Relaxed crystal structures

LiSrAlSb2 (P3m1), relaxed in r2SCAN+rVV10:
{"group": "P3m1", "cell": {"a": 4.538, "c": 7.78}, "sites": [["Li", "1a", 0, 0, 0], ["Sr", "1b", "1/3", "2/3", 0.3409], ["Al", "1c", "2/3", "1/3", 0.7644], ["Sb", "1a", 0, 0, 0.6302], ["Sb", "1c", "2/3", "1/3", 0.0985]]}

SrAgSb (P63/mmc), relaxed in r2SCAN+rVV10:
{"group": "P6_3/mmc", "cell": {"a": 4.762, "c": 8.561}, "sites": [["Sr", "2a", 0, 0, 0], ["Ag", "2c", "1/3", "2/3", 0.25], ["Sb", "2d", "1/3", "2/3", 0.75]]}

BaSrAgSb (F-43m), relaxed in r2SCAN+rVV10:
{"group": "F-43m", "cell": {"a": 8.082}, "sites": [["Sr", "4c", 0.25, 0.25, 0.25], ["Ba", "4d", 0.75, 0.75, 0.75], ["Ag", "4a", 0, 0, 0], ["Sb", "4b", 0.5, 0.5, 0.5]]}

Ba2SrAg3Sb3 (P6322), relaxed in r2SCAN+rVV10:
{"group": "P6_322", "cell": {"a": 8.344, "c": 9.01}, "sites": [["Sr", "2c", "1/3", "2/3", 0.25], ["Ba", "2d", "1/3", "2/3", 0.75], ["Ba", "2b", 0, 0, 0.25], ["Ag", "6g", 0.3336, 0, 0], ["Sb", "6g", 0.6647, 0, 0]]}

KSrHgSb (F-43m), relaxed in r2SCAN+rVV10:
{"group": "F-43m", "cell": {"a": 8.031}, "sites": [["Sr", "4c", 0.25, 0.25, 0.25], ["K", "4d", 0.75, 0.75, 0.75], ["Hg", "4a", 0, 0, 0], ["Sb", "4b", 0.5, 0.5, 0.5]]}

CsSrHgSb (F-43m), relaxed in r2SCAN+rVV10:
{"group": "F-43m", "cell": {"a": 8.372}, "sites": [["Sr", "4c", 0.25, 0.25, 0.25], ["Cs", "4d", 0.75, 0.75, 0.75], ["Hg", "4a", 0, 0, 0], ["Sb", "4b", 0.5, 0.5, 0.5]]}

Ra2SrAg3Sb3 (P6322), relaxed in r2SCAN+rVV10:
{"group": "P6_322", "cell": {"a": 8.404, "c": 9.3}, "sites": [["Sr", "2c", "1/3", "2/3", 0.25], ["Ra", "2d", "1/3", "2/3", 0.75], ["Ra", "2b", 0, 0, 0.25], ["Ag", "6g", 0.333, 0, 0], ["Sb", "6g", 0.6633, 0, 0]]}
